Relaxed structures: Fm-3m Al(100) on Pnma Nb2C(100)

11 cells of Al(100) on 6 of Nb2C(100), with [012] along [010]; the film is strained by +4.9% and +0.8% in the plane and −2.7% along its normal. The learned potential PET-MAD placed the film on the substrate, for up to three pairs of terminations. DFT then relaxed up to 6 Å on each side of the interface, with the rest of the substrate held and the rest of the film rigid, and the same atoms of each slab alone.

The interface (Al66C36Nb72), relaxed in r2SCAN+rVV10:
174
Lattice="-9.2636 0 0 -3.0879 -9.9283 0 0 0 40.32" pbc="T T F"
Nb -10.033 -6.265 6.618
Nb -6.945 -6.265 6.618
Nb -3.857 -6.265 6.618
Nb -6.945 -1.301 6.618
Nb -3.857 -1.301 6.618
Nb -0.769 -1.301 6.618
C -11.575 -7.527 7.193
C -8.487 -7.527 7.193
C -5.4 -7.527 7.193
C -8.487 -2.563 7.193
C -5.4 -2.563 7.193
C -2.312 -2.563 7.193
Nb -10.031 -8.802 8.058
Nb -6.944 -8.802 8.058
Nb -3.856 -8.802 8.058
Nb -10.031 -3.838 8.058
Nb -6.944 -3.838 8.058
Nb -3.856 -3.838 8.058
Nb -8.489 -6.266 9.157
Nb -5.401 -6.266 9.157
Nb -2.313 -6.266 9.157
Nb -8.489 -1.302 9.157
Nb -5.401 -1.302 9.157
Nb -2.313 -1.302 9.157
C -10.035 -4.983 9.981
C -6.947 -4.983 9.981
C -3.859 -4.983 9.981
C -6.947 -0.019 9.981
C -3.859 -0.019 9.981
C -0.771 -0.019 9.981
Nb -11.58 -8.69 10.811
Nb -8.492 -8.69 10.811
Nb -5.404 -8.69 10.811
Nb -8.492 -3.726 10.811
Nb -5.404 -3.726 10.811
Nb -2.316 -3.726 10.811
Nb -10.036 -6.188 11.829
Nb -6.948 -6.188 11.829
Nb -3.86 -6.188 11.829
Nb -6.948 -1.224 11.829
Nb -3.86 -1.224 11.829
Nb -0.772 -1.224 11.829
C -11.579 -9.877 12.686
C -8.492 -9.877 12.686
C -5.404 -9.877 12.686
C -8.492 -4.913 12.686
C -5.404 -4.913 12.686
C -2.316 -4.913 12.686
Nb -10.036 -8.608 13.552
Nb -6.948 -8.608 13.552
Nb -3.86 -8.608 13.552
Nb -10.036 -3.644 13.552
Nb -6.948 -3.644 13.552
Nb -3.86 -3.644 13.552
Nb -8.492 -6.126 14.574
Nb -5.404 -6.126 14.574
Nb -2.316 -6.126 14.574
Nb -8.492 -1.162 14.574
Nb -5.404 -1.162 14.574
Nb -2.316 -1.162 14.574
C -10.036 -7.395 15.44
C -6.948 -7.395 15.44
C -3.86 -7.395 15.44
C -6.948 -2.431 15.44
C -3.86 -2.431 15.44
C -0.772 -2.431 15.44
Nb -11.579 -8.67 16.297
Nb -8.492 -8.67 16.297
Nb -5.404 -8.67 16.297
Nb -8.492 -3.706 16.297
Nb -5.404 -3.706 16.297
Nb -2.316 -3.706 16.297
Nb -10.036 -6.232 17.311
Nb -6.945 -6.227 17.317
Nb -3.86 -6.226 17.316
Nb -6.944 -1.268 17.316
Nb -3.866 -1.269 17.315
Nb -0.771 -1.266 17.307
C -11.574 -7.502 18.174
C -8.488 -7.497 18.169
C -5.4 -7.5 18.172
C -8.485 -2.542 18.171
C -5.403 -2.538 18.179
C -2.319 -2.541 18.168
Nb -10.023 -8.775 19.018
Nb -6.945 -8.774 19.015
Nb -3.853 -8.769 19.012
Nb -10.034 -3.814 19.004
Nb -6.935 -3.811 19.038
Nb -3.868 -3.812 19.034
Nb -8.485 -6.296 20.071
Nb -5.402 -6.291 20.072
Nb -2.321 -6.299 20.078
Nb -5.391 -1.368 20.107
Nb -8.484 -1.331 20.058
Nb -2.296 -1.334 20.053
C -10.044 -5.033 20.88
C -6.938 -5.029 20.94
C -3.87 -5.016 20.939
C -6.928 -0.078 20.885
C -3.841 -0.068 20.873
C -0.748 -0.068 20.883
Nb -8.511 -3.764 21.732
Nb -2.318 -3.733 21.723
Nb -11.554 -8.761 21.768
Nb -8.464 -8.752 21.76
Nb -5.374 -8.772 21.758
Nb -5.405 -3.849 21.924
Al -10.028 -6.383 22.511
Al -6.901 -6.388 22.528
Al -3.848 -6.352 22.519
Al -6.982 -1.41 22.54
Al -0.765 -1.363 22.541
Al -3.842 -1.321 22.542
Al -10.151 -4.069 23.984
Al -9.89 -9.079 24.074
Al -6.805 -8.862 24.126
Al -3.8 -8.554 24.112
Al -7.474 -3.582 24.285
Al -3.439 -3.267 24.369
Al -5.295 -5.096 24.556
Al -2.901 -6.06 25.679
Al -7.224 -1.472 25.839
Al -4.393 -1.014 25.801
Al -5.713 -7.22 26.022
Al -4.823 -9.891 26.102
Al -8.453 -8.018 26.078
Al -9.251 -5.362 26.071
Al -0.822 -2.55 26.096
Al -11.346 -8.826 26.17
Al -4.661 -5.276 27.776
Al -5.499 -2.615 27.826
Al -9.361 -9.83 27.926
Al -6.641 -8.981 27.946
Al -3.863 -7.965 27.949
Al -7.441 -6.194 27.938
Al -1.894 -4.422 27.895
Al -8.237 -3.5 27.888
Al -2.734 -1.777 27.918
Al -10.313 -7.1 27.954
Al -9.089 -0.802 27.954
Al -4.796 -9.832 29.847
Al -11.253 -8.929 29.847
Al -8.446 -8.027 29.847
Al -5.638 -7.124 29.847
Al -2.831 -6.222 29.847
Al -9.288 -5.319 29.847
Al -6.48 -4.417 29.847
Al -3.673 -3.514 29.847
Al -0.866 -2.611 29.847
Al -7.323 -1.709 29.847
Al -4.515 -0.806 29.847
Al -9.429 -9.834 31.811
Al -6.622 -8.932 31.811
Al -3.815 -8.029 31.811
Al -10.271 -7.126 31.811
Al -7.464 -6.224 31.811
Al -4.657 -5.321 31.811
Al -1.85 -4.419 31.811
Al -8.306 -3.516 31.811
Al -5.499 -2.614 31.811
Al -2.692 -1.711 31.811
Al -9.148 -0.809 31.811
Al -4.799 -9.834 33.796
Al -11.255 -8.931 33.796
Al -8.448 -8.029 33.796
Al -5.641 -7.126 33.796
Al -2.834 -6.224 33.796
Al -9.29 -5.321 33.796
Al -6.483 -4.419 33.796
Al -3.676 -3.516 33.796
Al -0.869 -2.613 33.796
Al -7.325 -1.711 33.796
Al -4.518 -0.808 33.796

The strained slab of Fm-3m Al(100) alone (Al66), relaxed in r2SCAN+rVV10:
66
Lattice="-9.2636 0 0 -3.0879 -9.9283 0 0 0 23.04" pbc="T T F"
Al -9.422 -9.815 6.705
Al -6.615 -8.913 6.705
Al -3.808 -8.01 6.705
Al -10.264 -7.108 6.705
Al -7.457 -6.205 6.705
Al -4.65 -5.302 6.705
Al -1.843 -4.4 6.705
Al -8.3 -3.497 6.705
Al -5.492 -2.595 6.705
Al -2.685 -1.692 6.705
Al -9.142 -0.79 6.705
Al -4.79 -9.815 8.638
Al -11.247 -8.913 8.638
Al -8.44 -8.01 8.638
Al -5.632 -7.107 8.638
Al -2.825 -6.205 8.638
Al -9.282 -5.302 8.638
Al -6.475 -4.4 8.638
Al -3.667 -3.497 8.638
Al -0.86 -2.595 8.638
Al -7.317 -1.692 8.638
Al -4.51 -0.79 8.638
Al -9.422 -9.815 10.564
Al -6.614 -8.912 10.564
Al -3.807 -8.01 10.564
Al -10.264 -7.107 10.564
Al -7.457 -6.205 10.564
Al -4.649 -5.302 10.564
Al -1.842 -4.399 10.564
Al -8.299 -3.497 10.564
Al -5.492 -2.594 10.564
Al -2.684 -1.692 10.564
Al -9.141 -0.789 10.564
Al -4.79 -9.815 12.507
Al -11.246 -8.912 12.507
Al -8.439 -8.009 12.507
Al -5.632 -7.107 12.507
Al -2.825 -6.204 12.507
Al -9.281 -5.302 12.507
Al -6.474 -4.399 12.507
Al -3.667 -3.497 12.507
Al -0.86 -2.594 12.507
Al -7.316 -1.691 12.507
Al -4.509 -0.789 12.507
Al -9.422 -9.817 14.471
Al -6.615 -8.914 14.471
Al -3.808 -8.012 14.471
Al -10.265 -7.109 14.471
Al -7.457 -6.207 14.471
Al -4.65 -5.304 14.471
Al -1.843 -4.401 14.471
Al -8.3 -3.499 14.471
Al -5.492 -2.596 14.471
Al -2.685 -1.694 14.471
Al -9.142 -0.791 14.471
Al -4.792 -9.816 16.456
Al -11.249 -8.914 16.456
Al -8.442 -8.011 16.456
Al -5.634 -7.109 16.456
Al -2.827 -6.206 16.456
Al -9.284 -5.304 16.456
Al -6.477 -4.401 16.456
Al -3.669 -3.499 16.456
Al -0.862 -2.596 16.456
Al -7.319 -1.693 16.456
Al -4.511 -0.791 16.456

The interface (Al66C36Nb72), relaxed in r2SCAN+rVV10:
174
Lattice="-9.2636 0 0 -3.0879 -9.9283 0 0 0 40.32" pbc="T T F"
Nb -8.489 -6.289 6.606
Nb -5.401 -6.289 6.606
Nb -2.313 -6.289 6.606
Nb -8.489 -1.325 6.606
Nb -5.401 -1.325 6.606
Nb -2.313 -1.325 6.606
C -10.035 -5.015 7.189
C -6.947 -5.015 7.189
C -3.859 -5.015 7.189
C -6.947 -0.051 7.189
C -3.859 -0.051 7.189
C -0.771 -0.051 7.189
Nb -11.58 -8.743 8.062
Nb -8.492 -8.743 8.062
Nb -5.404 -8.743 8.062
Nb -8.492 -3.779 8.062
Nb -5.404 -3.779 8.062
Nb -2.316 -3.779 8.062
Nb -10.035 -6.222 9.149
Nb -6.947 -6.222 9.149
Nb -3.86 -6.222 9.149
Nb -6.947 -1.258 9.149
Nb -3.86 -1.258 9.149
Nb -0.772 -1.258 9.149
C -11.58 -9.867 9.946
C -8.493 -9.867 9.946
C -5.405 -9.867 9.946
C -8.493 -4.903 9.946
C -5.405 -4.903 9.946
C -2.317 -4.903 9.946
Nb -10.036 -8.608 10.806
Nb -6.948 -8.608 10.806
Nb -3.86 -8.608 10.806
Nb -10.036 -3.644 10.806
Nb -6.948 -3.644 10.806
Nb -3.86 -3.644 10.806
Nb -8.492 -6.126 11.829
Nb -5.404 -6.126 11.829
Nb -2.316 -6.126 11.829
Nb -8.492 -1.162 11.829
Nb -5.404 -1.162 11.829
Nb -2.316 -1.162 11.829
C -10.036 -7.395 12.694
C -6.948 -7.395 12.694
C -3.86 -7.395 12.694
C -6.948 -2.431 12.694
C -3.86 -2.431 12.694
C -0.772 -2.431 12.694
Nb -11.579 -8.67 13.552
Nb -8.492 -8.67 13.552
Nb -5.404 -8.67 13.552
Nb -8.492 -3.706 13.552
Nb -5.404 -3.706 13.552
Nb -2.316 -3.706 13.552
Nb -10.036 -6.223 14.559
Nb -6.948 -6.223 14.559
Nb -3.86 -6.223 14.559
Nb -6.948 -1.258 14.559
Nb -3.86 -1.258 14.559
Nb -0.772 -1.258 14.559
C -11.579 -7.497 15.416
C -8.492 -7.497 15.416
C -5.404 -7.497 15.416
C -8.492 -2.533 15.416
C -5.404 -2.533 15.416
C -2.316 -2.533 15.416
Nb -10.036 -8.766 16.282
Nb -6.948 -8.766 16.282
Nb -3.86 -8.766 16.282
Nb -10.036 -3.802 16.282
Nb -6.948 -3.802 16.282
Nb -3.86 -3.802 16.282
Nb -8.488 -6.289 17.313
Nb -5.407 -6.29 17.312
Nb -2.317 -6.294 17.31
Nb -8.482 -1.334 17.312
Nb -5.401 -1.332 17.309
Nb -2.309 -1.324 17.299
C -10.032 -5.019 18.166
C -6.95 -5.025 18.177
C -3.866 -5.019 18.167
C -6.94 -0.071 18.178
C -3.852 -0.058 18.16
C -0.76 -0.059 18.164
Nb -11.569 -8.714 19.01
Nb -8.487 -8.716 19.007
Nb -5.393 -8.709 19.003
Nb -8.485 -3.753 19.035
Nb -5.419 -3.749 19.03
Nb -2.319 -3.745 18.995
Nb -10.033 -6.19 20.038
Nb -3.862 -6.19 20.046
Nb -3.835 -1.231 20.025
Nb -0.761 -1.229 20.032
Nb -6.947 -6.197 20.054
Nb -6.93 -1.251 20.06
C -8.47 -9.886 20.846
C -2.327 -4.922 20.848
C -11.561 -9.896 20.856
C -5.378 -9.889 20.853
C -8.486 -4.927 20.909
C -5.42 -4.909 20.901
Nb -10.061 -3.682 21.742
Nb -3.868 -3.649 21.73
Nb -10.008 -8.659 21.763
Nb -6.915 -8.684 21.763
Nb -3.836 -8.672 21.777
Nb -6.959 -3.768 21.935
Al -8.459 -6.297 22.509
Al -2.31 -6.28 22.492
Al -5.374 -6.248 22.494
Al -8.515 -1.316 22.515
Al -2.305 -1.27 22.515
Al -5.388 -1.231 22.514
Al -2.425 -3.954 23.993
Al -11.43 -8.984 24.074
Al -8.35 -8.755 24.124
Al -5.347 -8.403 24.12
Al -9.001 -3.472 24.282
Al -4.984 -3.159 24.366
Al -6.815 -5.016 24.541
Al -4.43 -5.946 25.7
Al -5.926 -0.909 25.817
Al -8.756 -1.379 25.857
Al -7.258 -7.107 26.028
Al -6.363 -9.784 26.096
Al -9.989 -7.917 26.078
Al -10.785 -5.256 26.073
Al -2.348 -2.439 26.105
Al -3.619 -8.73 26.164
Al -6.19 -5.177 27.795
Al -7.029 -2.511 27.835
Al -10.889 -9.726 27.932
Al -8.17 -8.881 27.95
Al -5.396 -7.862 27.948
Al -8.977 -6.091 27.948
Al -3.421 -4.319 27.908
Al -9.764 -3.397 27.894
Al -4.26 -1.67 27.927
Al -2.582 -6.998 27.959
Al -1.356 -0.693 27.961
Al -6.326 -9.73 29.854
Al -3.519 -8.827 29.854
Al -9.975 -7.925 29.854
Al -7.168 -7.022 29.854
Al -4.361 -6.119 29.854
Al -10.817 -5.217 29.854
Al -8.01 -4.314 29.854
Al -5.203 -3.412 29.854
Al -2.396 -2.509 29.854
Al -8.852 -1.607 29.854
Al -6.045 -0.704 29.854
Al -10.959 -9.732 31.818
Al -8.152 -8.829 31.818
Al -5.344 -7.927 31.818
Al -2.537 -7.024 31.818
Al -8.994 -6.122 31.818
Al -6.186 -5.219 31.818
Al -3.379 -4.317 31.818
Al -9.836 -3.414 31.818
Al -7.029 -2.511 31.818
Al -4.221 -1.609 31.818
Al -1.414 -0.706 31.818
Al -6.329 -9.732 33.803
Al -3.521 -8.829 33.803
Al -9.978 -7.927 33.803
Al -7.171 -7.024 33.803
Al -4.364 -6.122 33.803
Al -10.82 -5.219 33.803
Al -8.013 -4.316 33.803
Al -5.206 -3.414 33.803
Al -2.398 -2.511 33.803
Al -8.855 -1.609 33.803
Al -6.048 -0.706 33.803
